Relaxed structures: R-3m CuRhO2(01-12) on I4/mcm Ba3TiS5(001)

4 cells of CuRhO2(01-12) on 1 of Ba3TiS5(001), with [4-3-11] along [100]; the film is strained by +0.0% and −3.0% in the plane and +1.3% along its normal. The learned potential PET-MAD placed the film on the substrate, for up to three pairs of terminations. DFT then relaxed up to 6 Å on each side of the interface, with the rest of the substrate held and the rest of the film rigid, and the same atoms of each slab alone.

The interface (18 Ba, 36 Cu, 72 O, 36 Rh, 30 S and 6 Ti atoms), relaxed in r2SCAN+rVV10:
198
Lattice="8.4275 0 0 0 8.4275 0 0 0 60.48" pbc="T T F"
S 3.976 4.101 7.836
Ba 3.47 6.873 8.112
Ba 1.348 3.05 8.224
S 2.66 0.915 9.976
S 1.265 5.568 10.017
S 7.304 2.8 10.163
S 5.559 7.115 10.227
Ti 0.041 4.239 11.404
Ba 4.325 4.189 11.427
Ti 4.16 8.4 11.41
Ba 8.389 0.002 11.716
S 5.363 1.309 12.769
S 1.359 3.022 12.77
S 7.19 5.414 12.839
S 2.994 7.146 12.85
S 0 0 14.904
Ba 2.854 1.36 14.904
Ba 7.067 2.854 14.904
S 4.214 4.214 14.904
Ba 1.36 5.574 14.904
Ba 5.574 7.067 14.904
S 5.47 1.257 17.012
S 1.257 2.957 17.012
S 7.171 5.47 17.012
S 2.957 7.171 17.012
Ba 0 0 18.371
Ti 4.214 0 18.371
Ti 0 4.214 18.371
Ba 4.214 4.214 18.371
S 2.957 1.257 19.73
S 7.171 2.957 19.73
S 1.257 5.47 19.73
S 5.47 7.171 19.73
S 0 0 21.838
Ba 5.574 1.36 21.838
Ba 1.36 2.854 21.838
S 4.214 4.214 21.838
Ba 7.067 5.574 21.838
Ba 2.854 7.067 21.838
S 2.952 1.264 23.938
S 7.238 2.98 23.891
S 5.347 7.14 23.906
S 1.309 5.42 23.955
Ba 8.417 0.001 25.059
Ba 4.245 4.205 25.076
Ti 0.022 4.2 25.355
Ti 4.162 8.412 25.359
S 5.588 1.312 26.475
S 7.104 5.595 26.474
S 1.263 2.967 26.803
S 2.739 7.363 26.774
Ba 3.493 1.412 28.677
Ba 0.359 5.194 28.958
S 3.275 4.356 29.581
O 6.705 4.849 30.9
O 2.533 0.728 30.993
O 0.423 6.983 31.03
O 4.668 2.675 31.109
Rh 4.731 4.644 31.448
Rh 0.616 0.492 31.547
Rh 2.717 2.717 31.486
Rh 6.899 6.75 31.537
Cu 7.797 3.654 31.758
Cu 1.642 5.889 31.848
Cu 3.697 7.951 31.753
Cu 5.82 1.543 31.868
O 7.09 0.283 32.15
O 0.729 2.484 32.129
O 4.916 6.622 32.103
O 2.863 4.587 32.257
O 0.943 0.144 33.499
O 3.024 2.202 33.511
O 5.206 4.357 33.52
O 7.258 6.442 33.495
Cu 0.084 5.195 34.002
Cu 2.206 7.328 34.013
Cu 4.263 0.984 34.074
Rh 1.109 2.073 34.102
Cu 6.403 3.121 34.101
Rh 3.253 4.151 34.133
Rh 5.327 6.274 34.094
Rh 7.44 8.373 34.111
O 7.6 1.879 34.707
O 1.298 4 34.697
O 3.401 6.102 34.698
O 5.505 8.217 34.702
O 1.46 1.718 36.108
O 3.567 3.825 36.108
O 5.674 5.931 36.108
O 7.78 8.038 36.108
Cu 2.678 0.497 36.688
Rh 7.947 1.554 36.69
Cu 4.785 2.604 36.688
Rh 1.626 3.66 36.69
Cu 6.892 4.711 36.688
Rh 3.733 5.767 36.69
Cu 0.571 6.817 36.688
Rh 5.84 7.874 36.69
O 6.006 1.389 37.273
O 8.113 3.496 37.273
O 1.793 5.602 37.273
O 3.9 7.709 37.273
O 8.274 1.224 38.682
O 1.954 3.33 38.682
O 4.061 5.437 38.682
O 6.168 7.544 38.682
Cu 1.065 0.003 39.262
Rh 6.334 1.06 39.264
Cu 3.172 2.11 39.262
Rh 0.013 3.166 39.264
Cu 5.279 4.217 39.262
Rh 2.12 5.273 39.264
Cu 7.386 6.323 39.262
Rh 4.227 7.38 39.264
O 4.394 0.895 39.847
O 6.5 3.002 39.847
O 0.18 5.108 39.847
O 2.287 7.215 39.847
O 6.662 0.73 41.256
O 0.341 2.837 41.256
O 2.448 4.943 41.256
O 4.555 7.05 41.256
Rh 4.721 0.566 41.838
Cu 1.559 1.616 41.836
Rh 6.828 2.672 41.838
Cu 3.666 3.723 41.836
Rh 0.507 4.779 41.838
Cu 5.773 5.829 41.836
Rh 2.614 6.886 41.838
Cu 7.88 7.936 41.836
O 2.781 0.401 42.421
O 4.888 2.508 42.421
O 6.994 4.614 42.421
O 0.674 6.721 42.421
O 5.049 0.236 43.83
O 7.156 2.343 43.83
O 0.835 4.449 43.83
O 2.942 6.556 43.83
Rh 3.108 0.072 44.412
Cu 8.374 1.122 44.41
Rh 5.215 2.179 44.412
Cu 2.053 3.229 44.41
Rh 7.322 4.285 44.412
Cu 4.16 5.335 44.41
Rh 1.001 6.392 44.412
Cu 6.267 7.442 44.41
O 3.275 2.014 44.995
O 5.381 4.12 44.995
O 7.488 6.227 44.995
O 1.168 8.334 44.995
O 5.543 1.849 46.404
O 7.65 3.955 46.404
O 1.329 6.062 46.404
O 3.436 8.169 46.404
Cu 6.761 0.628 46.984
Rh 3.602 1.684 46.986
Cu 0.44 2.735 46.984
Rh 5.709 3.791 46.986
Cu 2.547 4.841 46.984
Rh 7.816 5.898 46.986
Cu 4.654 6.948 46.984
Rh 1.495 8.005 46.986
O 1.662 1.52 47.569
O 3.769 3.627 47.569
O 5.875 5.733 47.569
O 7.982 7.84 47.569
O 3.922 1.364 48.987
O 6.029 3.471 48.987
O 8.135 5.578 48.987
O 1.815 7.685 48.987
Rh 1.985 1.194 49.57
Rh 4.092 3.3 49.57
Rh 6.198 5.407 49.57
Rh 8.305 7.514 49.57
Cu 5.126 0.161 49.665
Cu 7.233 2.268 49.665
Cu 0.913 4.375 49.665
Cu 3.02 6.481 49.665
O 0.054 1.018 50.167
O 2.161 3.125 50.167
O 4.268 5.231 50.167
O 6.375 7.338 50.167
O 2.316 0.856 51.552
O 4.422 2.963 51.552
O 6.529 5.07 51.552
O 0.209 7.177 51.552
Cu 5.68 1.7 51.934
Cu 7.787 3.807 51.934
Cu 1.467 5.914 51.934
Cu 3.574 8.021 51.934
Rh 0.326 0.739 52.129
Rh 2.433 2.846 52.129
Rh 4.54 4.953 52.129
Rh 6.647 7.06 52.129
O 6.854 0.532 52.644
O 0.534 2.638 52.644
O 2.641 4.745 52.644
O 4.748 6.852 52.644

The strained slab of R-3m CuRhO2(01-12) alone (36 Cu, 72 O and 36 Rh atoms), relaxed in r2SCAN+rVV10:
144
Lattice="8.4275 0 0 0 8.4275 0 0 0 35.84" pbc="T T F"
O 2.566 0.589 7.151
O 4.673 2.696 7.151
O 6.78 4.803 7.151
O 0.459 6.909 7.151
Rh 0.666 0.382 7.638
Rh 2.773 2.489 7.638
Rh 4.88 4.596 7.638
Rh 6.986 6.703 7.638
Cu 5.848 1.521 7.836
Cu 7.954 3.628 7.836
Cu 1.634 5.734 7.836
Cu 3.741 7.841 7.836
O 7.104 0.264 8.212
O 0.784 2.371 8.212
O 2.891 4.478 8.212
O 4.998 6.585 8.212
O 0.943 0.106 9.597
O 3.05 2.212 9.597
O 5.157 4.319 9.597
O 7.263 6.426 9.597
Cu 4.304 0.959 10.076
Cu 6.41 3.066 10.076
Cu 0.09 5.173 10.076
Cu 2.197 7.28 10.076
Rh 1.118 2.038 10.186
Rh 3.225 4.144 10.186
Rh 5.332 6.251 10.186
Rh 7.439 8.358 10.186
O 7.61 1.867 10.773
O 1.289 3.974 10.773
O 3.396 6.08 10.773
O 5.503 8.187 10.773
O 1.444 1.711 12.188
O 3.55 3.818 12.188
O 5.657 5.925 12.188
O 7.764 8.032 12.188
Cu 2.662 0.49 12.769
Rh 7.93 1.547 12.771
Cu 4.769 2.597 12.769
Rh 1.61 3.654 12.771
Cu 6.875 4.704 12.769
Rh 3.717 5.761 12.771
Cu 0.555 6.811 12.769
Rh 5.824 7.868 12.771
O 5.99 1.382 13.353
O 8.097 3.489 13.353
O 1.776 5.596 13.353
O 3.883 7.703 13.353
O 8.258 1.217 14.762
O 1.937 3.324 14.762
O 4.044 5.431 14.762
O 6.151 7.538 14.762
Rh 6.318 1.053 15.345
Cu 3.156 2.103 15.343
Rh 8.425 3.16 15.345
Cu 5.263 4.21 15.343
Rh 2.104 5.267 15.345
Cu 7.369 6.317 15.343
Rh 4.211 7.374 15.345
Cu 1.049 8.424 15.343
O 4.377 0.888 15.927
O 6.484 2.995 15.927
O 0.163 5.102 15.927
O 2.27 7.209 15.927
O 6.645 0.723 17.337
O 0.325 2.83 17.337
O 2.432 4.937 17.337
O 4.538 7.044 17.337
Rh 4.705 0.559 17.919
Cu 1.543 1.609 17.917
Rh 6.812 2.666 17.919
Cu 3.65 3.716 17.917
Rh 0.491 4.773 17.919
Cu 5.756 5.823 17.917
Rh 2.598 6.88 17.919
Cu 7.863 7.93 17.917
O 2.764 0.394 18.501
O 4.871 2.501 18.501
O 6.978 4.608 18.501
O 0.657 6.715 18.501
O 5.032 0.229 19.91
O 7.139 2.336 19.91
O 0.819 4.443 19.91
O 2.925 6.55 19.91
Rh 3.092 0.065 20.493
Cu 8.357 1.115 20.491
Rh 5.199 2.172 20.493
Cu 2.037 3.222 20.491
Rh 7.306 4.279 20.493
Cu 4.144 5.329 20.491
Rh 0.985 6.386 20.493
Cu 6.25 7.436 20.491
O 3.258 2.007 21.075
O 5.365 4.114 21.075
O 7.472 6.221 21.075
O 1.151 8.328 21.075
O 5.526 1.842 22.485
O 7.633 3.949 22.485
O 1.313 6.056 22.485
O 3.419 8.163 22.485
Cu 6.745 0.622 23.065
Rh 3.586 1.678 23.067
Cu 0.424 2.728 23.065
Rh 5.693 3.785 23.067
Cu 2.531 4.835 23.065
Rh 7.8 5.892 23.067
Cu 4.638 6.942 23.065
Rh 1.479 7.999 23.067
O 1.645 1.513 23.649
O 3.752 3.62 23.649
O 5.859 5.727 23.649
O 7.966 7.834 23.649
O 3.905 1.358 25.068
O 6.012 3.465 25.068
O 8.119 5.572 25.068
O 1.798 7.679 25.068
Cu 5.11 0.155 25.745
Rh 1.968 1.187 25.651
Cu 7.217 2.261 25.745
Rh 4.075 3.294 25.651
Cu 0.896 4.368 25.745
Rh 6.182 5.401 25.651
Cu 3.003 6.475 25.745
Rh 8.289 7.508 25.651
O 0.038 1.012 26.248
O 2.145 3.118 26.248
O 4.252 5.225 26.248
O 6.359 7.332 26.248
O 2.299 0.85 27.632
O 4.406 2.957 27.632
O 6.513 5.064 27.632
O 0.192 7.17 27.632
Cu 5.664 1.694 28.014
Cu 7.771 3.801 28.014
Cu 1.45 5.907 28.014
Cu 3.557 8.014 28.014
Rh 0.31 0.733 28.21
Rh 2.417 2.84 28.21
Rh 4.524 4.947 28.21
Rh 6.63 7.053 28.21
O 6.838 0.525 28.724
O 0.517 2.632 28.724
O 2.624 4.739 28.724
O 4.731 6.846 28.724
